Relaxed point defects in In8Al8S9Se7 (P-1)

Each is one defect in a periodic cell, named by the atoms that it adds and removes. Nearby atoms may have rearranged, and its site needn't be the most stable one. Unless it was free, the lattice is the bulk crystal's, which may come from another functional.

One S vacancy (Al32In32S35Se28, charge +2), relaxed in r2SCAN+rVV10:
127
Lattice="-0.1579 14.8013 -0.0873 -1.7161 1.5521 15.3973 14.6124 7.4028 -0.0983" pbc="T T T"
Se 8.889 17.549 0.917
Se 1.976 6.557 0.982
Se 1.658 10.165 0.989
Se 9.189 10.157 0.969
Se 9.255 13.878 1.013
Se 1.442 2.766 1.08
Se 9.291 6.464 1.068
Se 1.803 13.914 1.073
In 12.301 14.11 1.48
In 12.47 10.014 1.577
In 5.904 10.274 1.611
In 5.84 17.529 1.555
In 13.23 17.467 1.622
In 12.262 21.105 1.59
In 4.936 14.002 1.668
In 5.39 6.667 1.868
Al 2.323 4.593 2.131
Al 8.999 19.386 2.435
Al 9.152 8.341 2.514
Al 1.864 8.365 2.545
Al 1.768 12.003 2.488
Al 9.214 12.01 2.486
Al 9.002 15.747 2.466
Al 1.629 15.781 2.548
S 7.25 4.614 3.714
S 7.269 8.31 3.743
S 7.308 12.011 3.671
S 11.097 11.978 3.722
S 7.117 15.702 3.709
S 10.833 19.414 3.731
S 0.002 8.222 3.818
S 3.701 8.329 3.839
S -0.09 11.951 3.772
S 3.624 12.085 3.766
S 10.813 15.646 3.814
S 3.49 15.748 3.791
S -0.095 0.847 3.882
S 10.964 8.245 3.862
S 3.463 4.734 3.972
Al 3.697 10.229 5.045
Al 7.323 10.189 5.003
Al 10.951 10.162 5.044
Al 7.154 17.588 4.956
Al 10.821 17.56 4.995
Al 3.669 2.796 5.13
Al 0.027 10.104 5.073
Al 0.063 2.181 5.583
In 1.896 13.771 5.758
In 9.069 6.928 5.879
In 12.657 13.662 5.918
In 8.89 14.443 5.858
In 12.688 20.72 5.851
In 1.909 6.975 5.977
In 5.713 13.382 5.966
In 5.757 5.997 6.103
S 5.528 10.413 6.333
S 5.367 17.814 6.295
Se 12.737 17.624 6.414
Se 12.807 10.431 6.53
Se 8.967 17.479 6.51
Se 1.872 10.148 6.59
Se 9.12 10.065 6.557
Se 1.941 2.722 6.787
Se 10.815 21.098 8.541
Se 3.662 13.728 8.62
Se 10.902 13.702 8.577
Se 3.731 6.31 8.686
Se -0.08 13.455 8.716
Se -0.01 6.039 8.77
S 7.251 13.362 8.84
S 7.316 5.977 8.898
In 7.162 10.347 9.324
In 3.701 16.826 9.346
In 7.032 17.751 9.295
In 3.754 9.473 9.441
In 10.982 9.486 9.422
In -0.085 10.331 9.421
In 10.9 16.919 9.391
In -0.015 2.915 9.567
Al 9.083 13.547 10.126
Al 1.821 13.595 10.143
Al 12.724 13.617 10.117
Al 9.003 20.944 10.086
Al 12.646 21.017 10.067
Al 1.883 6.196 10.199
Al 5.531 6.202 10.244
Al 5.462 13.583 10.179
S 9.175 8.027 11.412
S 1.892 8.096 11.411
S 1.815 11.746 11.416
S 9.129 11.694 11.399
S 12.823 11.787 11.444
S 9.101 15.431 11.361
S 1.827 15.496 11.353
S 5.522 15.451 11.45
S 12.799 15.47 11.403
S 9.046 19.086 11.352
S 12.759 19.184 11.387
S 12.721 22.871 11.355
S 1.866 4.354 11.486
S 5.574 8.071 11.512
S 5.519 11.758 11.505
S 5.429 19.176 11.481
Al 10.884 19.157 12.636
Al 11.016 7.968 12.716
Al 10.957 11.749 12.705
Al 3.634 11.77 12.736
Al 3.641 15.398 12.697
Al 10.936 15.362 12.675
Al 3.696 4.383 12.786
Al 3.695 8.002 12.771
In 7.702 9.843 13.419
In 7.626 17.265 13.396
In -0.376 6.201 13.506
In 0.414 9.894 13.494
In -0.469 13.621 13.492
In 6.925 13.612 13.503
In 0.498 2.424 13.592
In 6.971 6.213 13.573
Se 10.856 9.861 14.148
Se 3.433 17.286 14.132
Se 10.77 17.272 14.082
Se 3.501 9.898 14.196
Se 11.085 13.573 14.237
Se 11.014 20.969 14.176
Se 3.794 6.202 14.321
Se 3.742 13.604 14.253

One S vacancy (Al32In32S35Se28, charge -2), loosely relaxed in r2SCAN+rVV10:
127
Lattice="-0.1579 14.8013 -0.0873 -1.7161 1.5521 15.3973 14.6124 7.4028 -0.0983" pbc="T T T"
Se 8.766 17.611 0.846
Se 1.669 10.099 0.916
Se 8.928 10.168 0.882
Se 2.02 13.917 0.93
Se 8.926 13.908 0.893
Se 1.842 2.898 1.033
Se 9.213 6.503 1.033
Se 1.439 6.455 1.367
In 13.49 17.352 1.599
In 4.498 6.407 1.75
In 5.663 10.049 1.698
In 13.644 10.36 1.704
In 5.171 13.923 1.693
In 5.638 17.655 1.654
In 12.298 21.339 1.702
In 12.691 13.963 1.83
Al 1.824 12.002 2.33
Al 9.042 12.041 2.344
Al 8.911 15.771 2.346
Al 1.769 15.811 2.359
Al 8.951 19.427 2.388
Al 9.059 8.392 2.457
Al 1.237 8.265 3.057
Al 1.31 4.756 3.215
S -0.095 12.079 3.521
S 10.882 12.123 3.606
S 10.762 15.682 3.61
S 10.812 19.449 3.636
S 0.033 0.85 3.689
S 7.248 4.617 3.744
S 3.465 8.337 3.75
S 7.203 8.292 3.743
S 7.203 11.994 3.655
S 3.633 12.052 3.678
S 7.118 15.713 3.719
S 10.896 8.341 3.771
S 3.554 15.729 3.758
S 3.524 4.703 3.941
S 0.27 6.495 4.483
Al 0.11 10.07 4.629
Al 0.195 2.887 4.754
Al 10.827 17.559 4.843
Al 10.932 10.292 4.899
Al 3.623 10.214 4.983
Al 7.277 10.174 4.99
Al 7.193 17.588 4.984
Al 3.712 2.798 5.12
In 9.131 14.273 5.703
In 1.654 14.4 5.695
In 9.081 6.963 5.815
In 5.555 13.367 5.798
In 12.907 20.583 5.751
In 5.441 6.03 5.867
In 12.554 13.653 5.89
Se 12.93 10.599 6.147
Se 12.847 17.538 6.088
In 2.299 7.053 6.158
S 5.455 10.35 6.295
S 5.391 17.774 6.316
Se 1.75 10.141 6.432
Se 9.134 10.15 6.49
Se 9.063 17.469 6.463
Se 1.836 2.586 6.569
Se 3.654 13.662 8.617
Se 10.878 21.073 8.587
Se -0.074 13.4 8.748
Se 10.906 13.632 8.711
Se 0.034 6.021 8.79
Se 3.838 6.111 8.877
S 7.284 13.37 8.893
S 7.388 6.002 8.976
In -0.12 2.965 9.241
In -0.101 10.334 9.339
In 7.231 10.406 9.301
In 3.615 16.782 9.348
In 10.984 16.762 9.319
In 7.102 17.831 9.276
In 3.758 9.256 9.358
In 11.134 9.337 9.411
Al 9.077 20.955 10.149
Al 12.689 20.976 10.145
Al 1.835 13.537 10.164
Al 9.089 13.542 10.226
Al 5.451 13.573 10.178
Al 12.767 13.588 10.184
Al 1.923 6.103 10.276
Al 5.642 6.154 10.378
S 1.809 15.449 11.343
S 1.91 8.048 11.409
S 9.282 8.063 11.443
S 1.788 11.678 11.426
S 5.484 15.45 11.438
S 9.121 15.479 11.376
S 12.823 15.489 11.403
S 9.103 19.104 11.417
S 12.8 19.133 11.44
S 12.76 22.871 11.367
S 1.883 4.259 11.535
S 5.614 8.096 11.525
S 5.501 11.731 11.49
S 9.138 11.677 11.48
S 12.898 11.773 11.514
S 5.538 19.118 11.594
Al 3.614 11.716 12.718
Al 11.006 11.749 12.729
Al 3.602 15.381 12.697
Al 10.962 15.39 12.682
Al 10.941 19.139 12.701
Al 3.734 4.323 12.795
Al 3.72 7.981 12.753
Al 11.105 7.977 12.789
In 7.783 9.848 13.542
In 7.659 17.243 13.486
In 6.855 13.609 13.563
In -0.408 6.279 13.744
In 7.028 6.256 13.684
In -0.32 13.538 13.69
In 0.409 2.553 13.779
In 0.386 9.74 13.751
Se 10.8 17.253 14.145
Se 3.52 9.857 14.204
Se 10.934 9.887 14.214
Se 3.723 13.56 14.229
Se 11.073 13.594 14.238
Se 3.456 17.249 14.164
Se 11.058 20.961 14.241
Se 3.848 6.177 14.289

One S vacancy (Al32In32S35Se28, charge -1, atomic moments summing to 0.4 μB), loosely relaxed in r2SCAN+rVV10:
127
Lattice="-0.1579 14.8013 -0.0873 -1.7161 1.5521 15.3973 14.6124 7.4028 -0.0983" pbc="T T T"
Se 8.941 10.163 0.905
Se 8.991 13.898 0.888
Se 8.8 17.611 0.855
Se 1.929 13.843 0.993
Se 1.788 2.844 1.054
Se 9.302 6.514 1.059
Se 1.484 10.023 1.119
Se 1.786 6.387 1.159
In 13.132 17.533 1.631
In 5.658 17.628 1.637
In 4.741 6.369 1.731
In 5.746 10.032 1.704
In 13.576 10.313 1.679
In 5.08 13.887 1.726
In 12.451 6.636 1.814
In 12.51 13.851 1.751
Al 8.927 15.76 2.343
Al 9.038 12.042 2.358
Al 1.729 15.768 2.397
Al 8.989 19.428 2.4
Al 9.099 8.397 2.487
Al 1.764 11.985 2.471
Al 1.521 8.197 2.789
Al 1.386 4.733 3.002
S 10.874 12.152 3.634
S 10.775 15.663 3.63
S 7.202 12.007 3.67
S -0.122 12.069 3.696
S 7.128 15.707 3.708
S 10.853 19.412 3.651
S 0.014 0.909 3.758
S 7.289 4.618 3.756
S 3.572 8.306 3.787
S 7.25 8.302 3.783
S 10.936 8.36 3.805
S 3.605 12.039 3.761
S 3.538 15.726 3.77
S 3.552 4.711 3.874
S 0.206 6.768 4.085
Al 0.217 3.004 4.723
Al 0.105 10.116 4.844
Al 10.969 10.319 4.923
Al 10.833 17.534 4.876
Al 3.647 10.18 5.031
Al 7.305 10.195 5.013
Al 7.198 17.58 4.977
Al 3.726 2.826 5.086
In 9.007 14.273 5.721
In 1.619 14.509 5.772
In 12.808 20.653 5.803
In 5.524 5.991 5.874
In 9.117 7.017 5.864
In 5.501 13.373 5.854
In 12.566 13.741 5.878
In 2.193 6.836 6.039
Se 12.965 10.679 6.147
Se 12.81 17.502 6.204
S 5.486 10.363 6.328
S 5.395 17.781 6.3
Se 1.854 2.698 6.542
Se 1.8 10.015 6.528
Se 9.169 10.162 6.511
Se 9.057 17.446 6.467
Se 3.652 13.674 8.618
Se 10.871 21.079 8.607
Se 10.908 13.643 8.684
Se 0.023 6.014 8.777
Se 3.816 6.194 8.823
Se -0.086 13.394 8.758
S 7.273 13.375 8.877
S 7.387 6.014 8.967
In -0.128 2.966 9.158
In 7.203 10.399 9.301
In 3.593 16.815 9.343
In 10.968 16.752 9.329
In 7.113 17.825 9.292
In 3.759 9.317 9.376
In 11.134 9.377 9.435
In -0.095 10.318 9.383
Al 1.833 13.542 10.161
Al 9.085 13.531 10.201
Al 5.452 13.585 10.177
Al 12.762 13.568 10.174
Al 9.065 20.959 10.158
Al 12.678 20.966 10.154
Al 1.916 6.118 10.253
Al 5.618 6.176 10.339
S 1.895 8.05 11.414
S 1.796 11.683 11.417
S 9.15 11.658 11.444
S 1.799 15.439 11.365
S 5.478 15.463 11.433
S 9.13 15.452 11.377
S 12.821 15.463 11.403
S 9.081 19.104 11.42
S 12.781 22.826 11.435
S 1.895 4.249 11.487
S 5.607 8.096 11.525
S 9.287 8.062 11.46
S 5.503 11.738 11.484
S 12.873 11.723 11.465
S 12.781 19.124 11.45
S 5.514 19.135 11.554
Al 3.62 11.724 12.718
Al 11.004 11.725 12.714
Al 3.607 15.377 12.706
Al 10.968 15.375 12.691
Al 10.916 19.128 12.708
Al 3.725 4.324 12.781
Al 3.71 7.984 12.75
Al 11.094 7.961 12.819
In 7.763 9.851 13.516
In 6.865 13.59 13.537
In 7.649 17.232 13.457
In -0.382 13.513 13.577
In 0.446 2.54 13.712
In -0.364 6.204 13.708
In 7 6.256 13.658
In 0.405 9.773 13.701
Se 3.514 9.861 14.199
Se 10.923 9.88 14.226
Se 3.737 13.559 14.239
Se 11.085 13.564 14.223
Se 10.793 17.246 14.152
Se 3.45 17.256 14.163
Se 3.827 6.172 14.282
Se 11.035 20.939 14.269

One Se vacancy (Al32In32S36Se27, charge +2), relaxed in r2SCAN+rVV10:
127
Lattice="-0.1579 14.8013 -0.0873 -1.7161 1.5521 15.3973 14.6124 7.4028 -0.0983" pbc="T T T"
Se 9.011 10.155 0.844
Se 1.872 2.774 1.047
Se 1.704 10.171 1.005
Se 9.266 13.945 1.046
Se 1.961 6.491 1.107
Se 1.869 13.881 1.051
Se 9.296 6.404 1.151
In 12.363 21.312 1.542
In 5.839 10.174 1.626
In 5.011 13.837 1.633
In 12.454 14.014 1.61
In 13.295 17.509 1.586
In 4.874 17.57 1.594
In 5.086 6.601 1.709
In 13.113 10.154 1.723
Al 9.129 8.412 2.444
Al 9.17 11.948 2.389
Al 1.793 12.014 2.519
Al 1.694 15.749 2.504
Al 1.842 4.623 2.566
Al 1.827 8.368 2.56
Al 9.041 15.191 2.982
Al 9.028 19.934 3.001
S 7.299 12.022 3.643
S 7.211 4.501 3.69
S 7.258 8.339 3.712
S 11.018 11.965 3.653
S 7.059 15.724 3.66
S 10.969 19.243 3.678
S -0.031 4.564 3.788
S 3.703 4.624 3.836
S -0.041 8.294 3.829
S 10.946 8.28 3.782
S -0.08 11.977 3.766
S 3.65 12.05 3.787
S 3.558 15.728 3.792
S -0.006 0.879 3.851
S 3.666 8.297 3.864
S 10.956 15.582 3.94
Al 7.296 10.209 4.982
Al 10.962 10.176 5.004
Al 7.186 17.527 4.999
Al 0.085 2.741 5.125
Al 0.03 10.158 5.101
Al 3.685 10.2 5.071
Al 10.847 17.5 5.111
Al 3.708 2.792 5.158
In 5.497 13.401 5.784
In 12.858 13.432 5.81
In 12.703 20.801 5.771
In 5.708 5.975 5.898
In 1.82 6.921 5.898
In 9.058 7.139 5.924
In 1.69 14.265 5.856
S 5.527 10.415 6.339
In 8.834 14.245 6.326
S 5.399 17.762 6.335
Se 9.114 10.06 6.531
Se 12.816 10.301 6.469
Se 12.77 17.721 6.478
Se 1.87 10.069 6.618
Se 8.974 17.436 6.567
Se 1.893 2.647 6.674
Se 10.817 21.112 8.511
Se 3.726 6.323 8.648
Se 10.878 13.641 8.619
Se 3.662 13.705 8.609
Se -0.075 13.417 8.705
Se -0.012 6.04 8.771
S 7.331 5.989 8.856
S 7.274 13.383 8.871
In 6.998 17.789 9.219
In 3.639 16.843 9.337
In -0.023 2.938 9.431
In 3.738 9.433 9.377
In 11.009 9.498 9.421
In -0.056 10.306 9.391
In 7.12 10.334 9.36
In 10.932 16.945 9.427
Al 12.648 21.006 10.044
Al 1.821 13.574 10.132
Al 12.734 13.609 10.134
Al 9.009 20.943 10.057
Al 1.895 6.18 10.184
Al 5.534 6.206 10.188
Al 9.086 13.538 10.193
Al 5.449 13.616 10.172
S 1.805 15.481 11.334
S 9.074 19.077 11.317
S 12.724 22.865 11.326
S 9.183 8.009 11.407
S 1.908 8.089 11.385
S 1.819 11.728 11.411
S 9.109 15.447 11.395
S 5.495 15.494 11.428
S 12.8 15.476 11.397
S 5.435 19.186 11.438
S 12.756 19.176 11.37
S 1.881 4.336 11.463
S 5.612 8.039 11.509
S 9.118 11.699 11.481
S 5.548 11.801 11.52
S 12.83 11.782 11.461
Al 10.896 19.15 12.639
Al 3.709 7.993 12.74
Al 11.033 7.968 12.705
Al 3.638 11.767 12.717
Al 10.978 11.753 12.742
Al 3.612 15.405 12.682
Al 10.957 15.377 12.7
Al 3.705 4.371 12.764
In 7.626 17.296 13.257
In 7.766 9.813 13.438
In 0.476 2.414 13.517
In 6.943 6.182 13.511
In 0.426 9.855 13.503
In -0.468 13.611 13.485
In 6.873 13.672 13.499
In -0.371 6.23 13.55
Se 3.439 17.286 14.119
Se 10.769 17.281 14.1
Se 10.863 9.844 14.159
Se 3.524 9.886 14.168
Se 3.73 13.605 14.229
Se 11.019 20.972 14.167
Se 3.837 6.199 14.287
Se 11.12 13.587 14.26

One Al vacancy (Al31In32S36Se28, charge -3), relaxed in r2SCAN+rVV10:
127
Lattice="-0.1579 14.8013 -0.0873 -1.7161 1.5521 15.3973 14.6124 7.4028 -0.0983" pbc="T T T"
Se 8.947 10.172 0.916
Se 8.899 17.537 0.897
Se 1.727 2.772 1.033
Se 9.187 6.497 0.977
Se 1.84 10.193 0.993
Se 9.096 13.874 1
Se 1.987 6.508 1.088
Se 1.881 13.888 1.109
In 5.068 6.507 1.726
In 5.747 10.141 1.716
In 13.153 10.123 1.698
In 5.837 17.557 1.72
In 12.234 21.299 1.731
In 4.968 13.945 1.783
In 12.234 14.081 1.765
In 12.462 17.504 2.085
Al 9.082 8.361 2.441
Al 9.096 11.997 2.446
Al 9.112 19.414 2.367
Al 1.834 4.625 2.528
Al 1.811 8.405 2.527
Al 1.786 11.973 2.543
Al 9.07 15.744 2.488
Al 1.684 15.792 2.52
S 11.025 19.454 3.443
S 7.244 11.951 3.718
S 10.957 11.968 3.696
S 10.881 15.68 3.743
S -0.015 4.608 3.802
S 7.424 4.626 3.77
S 3.691 4.662 3.801
S 3.679 8.341 3.829
S 7.257 8.259 3.764
S 10.911 8.292 3.766
S 3.635 12.1 3.838
S 3.535 15.735 3.811
S 7.19 15.757 3.769
S -0.003 0.908 3.898
S 0.021 8.268 3.888
S -0.036 11.963 3.852
Al 7.33 10.119 5.036
Al 10.933 10.164 5.028
Al 0.09 2.792 5.142
Al 3.706 2.829 5.105
Al 3.742 10.228 5.068
Al 7.308 17.625 5.056
Al 0.045 10.133 5.18
In 12.651 13.606 5.634
In 9.264 6.805 5.739
In 1.867 6.871 5.82
In 1.649 14.184 5.794
In 9.178 14.712 5.839
In 12.416 20.359 5.807
In 5.643 6.038 5.863
In 5.875 13.45 5.911
S 5.402 17.857 6.259
S 5.556 10.357 6.377
Se 12.807 10.367 6.463
Se 12.813 17.619 6.522
Se 1.959 10.032 6.622
Se 9.131 9.986 6.576
Se 1.917 2.719 6.664
Se 8.981 17.516 6.701
Se 10.917 13.677 8.578
Se 10.82 21.063 8.62
Se 3.723 6.294 8.713
Se 3.656 13.717 8.665
Se 0.015 6.027 8.763
Se -0.064 13.496 8.763
In 7.059 17.65 8.82
S 7.307 5.972 8.89
S 7.231 13.383 8.855
In -0.104 10.332 8.973
In 10.963 16.927 9.213
In 7.107 10.349 9.343
In 0.031 2.928 9.391
In 11.024 9.407 9.388
In 3.627 9.495 9.476
In 3.832 16.934 9.45
Al 9.093 13.547 10.103
Al 12.739 13.599 10.107
Al 8.97 20.906 10.109
Al 12.667 20.979 10.122
Al 1.885 6.175 10.224
Al 1.828 13.593 10.203
Al 5.45 13.599 10.21
Al 5.529 6.16 10.25
S 9.137 11.669 11.335
S 9.097 15.434 11.316
S 9.048 19.04 11.341
S 9.157 8.009 11.41
S 12.847 11.759 11.416
S 12.82 15.446 11.393
S 1.812 15.472 11.446
S 12.769 19.149 11.425
S 12.709 22.85 11.387
S 1.842 4.346 11.529
S 5.587 8.033 11.527
S 1.894 8.065 11.455
S 1.855 11.743 11.479
S 5.542 11.777 11.545
S 5.492 15.46 11.494
S 5.384 19.139 11.498
Al 10.96 11.737 12.642
Al 10.93 15.379 12.628
Al 10.875 19.13 12.643
Al 10.989 7.95 12.728
Al 3.678 4.375 12.819
Al 3.715 7.987 12.783
Al 3.662 11.789 12.785
Al 3.629 15.393 12.766
In 7.677 17.267 13.34
In 0.37 9.93 13.393
In 7.755 9.868 13.51
In 6.967 13.649 13.548
In 0.469 2.389 13.596
In -0.472 6.231 13.574
In 6.958 6.15 13.586
In -0.596 13.58 13.636
Se 10.845 9.877 14.111
Se 10.779 17.245 14.084
Se 3.533 9.884 14.203
Se 11.028 13.561 14.166
Se 3.405 17.291 14.186
Se 10.953 20.953 14.188
Se 3.806 6.199 14.346
Se 3.811 13.604 14.322

One Al vacancy (Al31In32S36Se28, charge -2, atomic moments summing to 0.6 μB), loosely relaxed in r2SCAN+rVV10:
127
Lattice="-0.1579 14.8013 -0.0873 -1.7161 1.5521 15.3973 14.6124 7.4028 -0.0983" pbc="T T T"
Se 8.728 17.484 0.756
Se 9.133 6.542 0.927
Se 1.918 10.167 0.983
Se 8.971 10.192 0.974
Se 9.115 13.826 0.994
Se 1.741 2.744 1.069
Se 1.998 6.472 1.105
Se 1.952 13.88 1.11
In 13.229 10.027 1.686
In 5.707 10.19 1.744
In 12.277 13.799 1.67
In 5.827 17.484 1.749
In 12.849 17.504 1.733
In 5.115 6.458 1.768
In 12.347 6.632 1.771
In 5.039 13.985 1.781
Al 9.114 19.372 2.189
Al 9.083 15.749 2.401
Al 1.838 8.377 2.531
Al 9.031 8.358 2.463
Al 1.813 11.96 2.528
Al 9.074 12.008 2.512
Al 1.875 4.601 2.559
Al 1.731 15.759 2.555
S 11.131 19.326 3.054
S 11.097 15.795 3.324
S 7.49 4.613 3.689
S 7.169 8.322 3.737
S 0.016 4.557 3.83
S 3.721 4.644 3.843
S 10.815 8.211 3.843
S 0.01 8.274 3.842
S -0.022 11.998 3.813
S 7.22 12.005 3.771
S 10.925 11.987 3.787
S 3.657 12.052 3.837
S 7.337 15.704 3.819
S 0.037 0.86 3.928
S 3.673 8.306 3.862
S 3.575 15.703 3.858
Al 10.906 10.123 5.024
Al 7.28 10.161 5.05
Al 7.391 17.615 4.976
Al 3.776 2.807 5.148
Al 0.058 10.151 5.092
Al 3.706 10.19 5.101
Al 0.148 2.736 5.164
In 11.204 19.861 5.729
In 1.827 6.843 5.82
In 12.785 13.268 5.76
In 1.608 13.983 5.765
In 5.757 6.035 5.859
In 8.937 6.999 5.895
In 5.627 13.493 5.854
In 10.921 15.818 5.87
S 5.525 17.833 6.251
S 5.516 10.347 6.409
Se 12.813 10.334 6.455
Se 12.832 17.625 6.517
Se 9.102 9.996 6.592
Se 1.891 10.059 6.626
Se 9.149 17.772 6.574
Se 1.966 2.737 6.696
Se 10.87 13.696 8.531
Se 3.721 6.313 8.701
Se 3.6 13.675 8.669
Se 10.785 21.069 8.714
Se -0.015 6.08 8.752
Se -0.131 13.408 8.761
S 7.2 13.37 8.806
S 7.313 5.982 8.96
In 7.055 17.761 8.97
In -0.036 10.317 9.227
In 7.112 10.374 9.316
In 0.013 2.959 9.417
In 3.729 9.42 9.445
In 10.994 9.406 9.449
In 3.711 16.789 9.372
In 10.882 17.119 9.535
Al 9.054 13.568 10.062
Al 12.684 13.64 10.068
Al 1.872 6.198 10.206
Al 1.761 13.574 10.195
Al 5.431 13.57 10.181
Al 8.955 20.933 10.21
Al 12.648 20.964 10.174
Al 5.503 6.174 10.274
S 9.112 11.693 11.303
S 9.075 15.444 11.309
S 1.872 8.084 11.438
S 12.825 11.795 11.37
S 5.479 15.443 11.446
S 1.798 15.493 11.384
S 12.769 15.477 11.38
S 9.021 19.06 11.448
S 12.713 22.851 11.413
S 1.825 4.358 11.494
S 9.134 8.038 11.491
S 5.552 8.054 11.533
S 1.765 11.765 11.53
S 5.487 11.753 11.52
S 5.377 19.135 11.487
S 12.731 19.139 11.501
Al 10.942 11.748 12.595
Al 10.896 15.37 12.643
Al 3.616 15.394 12.72
Al 10.852 19.145 12.749
Al 3.659 4.366 12.794
Al 3.679 7.991 12.789
Al 10.996 7.974 12.761
Al 3.619 11.778 12.778
In 7.601 17.196 13.413
In -0.476 6.219 13.536
In 7.744 9.947 13.539
In 0.469 2.404 13.618
In 6.918 6.193 13.605
In 0.392 9.841 13.551
In 6.9 13.606 13.554
In -0.544 13.594 13.658
Se 10.859 9.922 14.102
Se 11.023 13.544 14.146
Se 10.724 17.216 14.133
Se 3.499 9.884 14.219
Se 3.385 17.28 14.154
Se 3.761 6.185 14.328
Se 3.781 13.615 14.288
Se 10.963 20.995 14.25

One In vacancy (Al32In31S36Se28, charge -1), relaxed in r2SCAN+rVV10:
127
Lattice="-0.1579 14.8013 -0.0873 -1.7161 1.5521 15.3973 14.6124 7.4028 -0.0983" pbc="T T T"
Se 8.924 17.556 0.91
Se 1.753 2.785 1.019
Se 9.028 6.479 1.047
Se 1.673 10.186 0.977
Se 8.996 10.175 0.955
Se 1.934 13.896 1.049
Se 9.224 13.882 1.025
Se 1.972 6.498 1.092
In 5.788 17.55 1.645
In 13.117 10.029 1.706
In 5.85 10.135 1.687
In 5.005 13.922 1.728
In 12.357 13.934 1.688
In 13.023 17.666 1.681
In 5.171 6.506 1.793
Al 9.045 19.421 2.403
Al 1.86 4.615 2.537
Al 9.105 8.348 2.484
Al 1.792 8.386 2.523
Al 1.789 12.013 2.494
Al 9.113 12.004 2.475
Al 1.723 15.788 2.475
Al 9.035 15.763 2.466
S -0.082 11.992 3.745
S 7.225 11.991 3.7
S 7.158 15.689 3.723
S 10.9 19.4 3.658
S 0.014 0.892 3.827
S -0.004 4.596 3.802
S 7.33 4.573 3.769
S 3.698 4.66 3.836
S -0.056 8.292 3.819
S 3.635 8.33 3.837
S 7.243 8.308 3.791
S 10.94 8.28 3.788
S 10.934 12.034 3.781
S 3.625 12.058 3.792
S 3.557 15.729 3.797
S 10.838 15.667 3.818
Al 7.283 10.176 5.048
Al 10.911 10.158 5.022
Al 7.207 17.551 5.003
Al 10.834 17.599 4.99
Al 0.096 2.754 5.102
Al 3.735 2.815 5.117
Al 0.013 10.168 5.076
Al 3.658 10.212 5.075
In 12.682 20.9 5.518
In 1.826 6.89 5.821
In 9.126 6.953 5.814
In 12.84 13.413 5.807
In 1.714 14.303 5.796
In 8.986 14.31 5.812
In 5.69 5.982 5.915
In 5.571 13.382 5.888
S 5.407 17.772 6.326
Se 12.818 10.315 6.447
S 5.485 10.392 6.374
Se 12.736 17.749 6.41
Se 9.02 17.443 6.542
Se 1.91 2.671 6.65
Se 1.838 10.072 6.611
Se 9.1 10.065 6.581
Se 3.649 13.7 8.641
Se 10.902 13.678 8.597
Se 10.823 21.088 8.56
Se 3.737 6.294 8.688
Se -0.081 13.432 8.727
Se 0.001 6.02 8.776
S 7.334 5.984 8.906
S 7.247 13.369 8.852
In -0.1 10.353 9.349
In 10.937 16.85 9.347
In 7.078 17.792 9.286
In -0.028 2.929 9.423
In 3.757 9.417 9.403
In 11.003 9.416 9.407
In 7.174 10.366 9.379
In 3.674 16.824 9.363
Al 9.084 13.539 10.137
Al 12.729 13.592 10.125
Al 9.015 20.947 10.106
Al 12.651 20.993 10.082
Al 1.897 6.169 10.206
Al 5.54 6.193 10.241
Al 1.806 13.574 10.163
Al 5.455 13.587 10.189
S 9.191 8.031 11.429
S 1.89 8.075 11.404
S 1.8 11.728 11.44
S 9.124 11.698 11.425
S 12.833 11.766 11.449
S 9.106 15.435 11.354
S 1.818 15.479 11.368
S 5.503 15.464 11.448
S 12.801 15.458 11.393
S 9.061 19.086 11.368
S 12.761 19.163 11.404
S 12.723 22.855 11.362
S 1.875 4.324 11.483
S 5.581 8.063 11.508
S 5.517 11.767 11.523
S 5.433 19.165 11.478
Al 11.027 7.967 12.745
Al 10.967 11.717 12.711
Al 3.625 11.762 12.74
Al 3.632 15.388 12.709
Al 10.939 15.373 12.67
Al 10.895 19.153 12.669
Al 3.701 4.357 12.783
Al 3.699 7.992 12.751
In 6.91 13.605 13.528
In 7.683 17.266 13.452
In 0.491 2.419 13.594
In -0.428 6.222 13.587
In 6.958 6.233 13.623
In 0.417 9.841 13.552
In 7.82 9.801 13.64
In -0.534 13.606 13.555
Se 3.434 17.275 14.145
Se 10.783 17.259 14.109
Se 3.497 9.878 14.188
Se 10.874 9.853 14.188
Se 11.077 13.57 14.213
Se 11.001 20.97 14.203
Se 3.803 6.191 14.299
Se 3.746 13.592 14.26
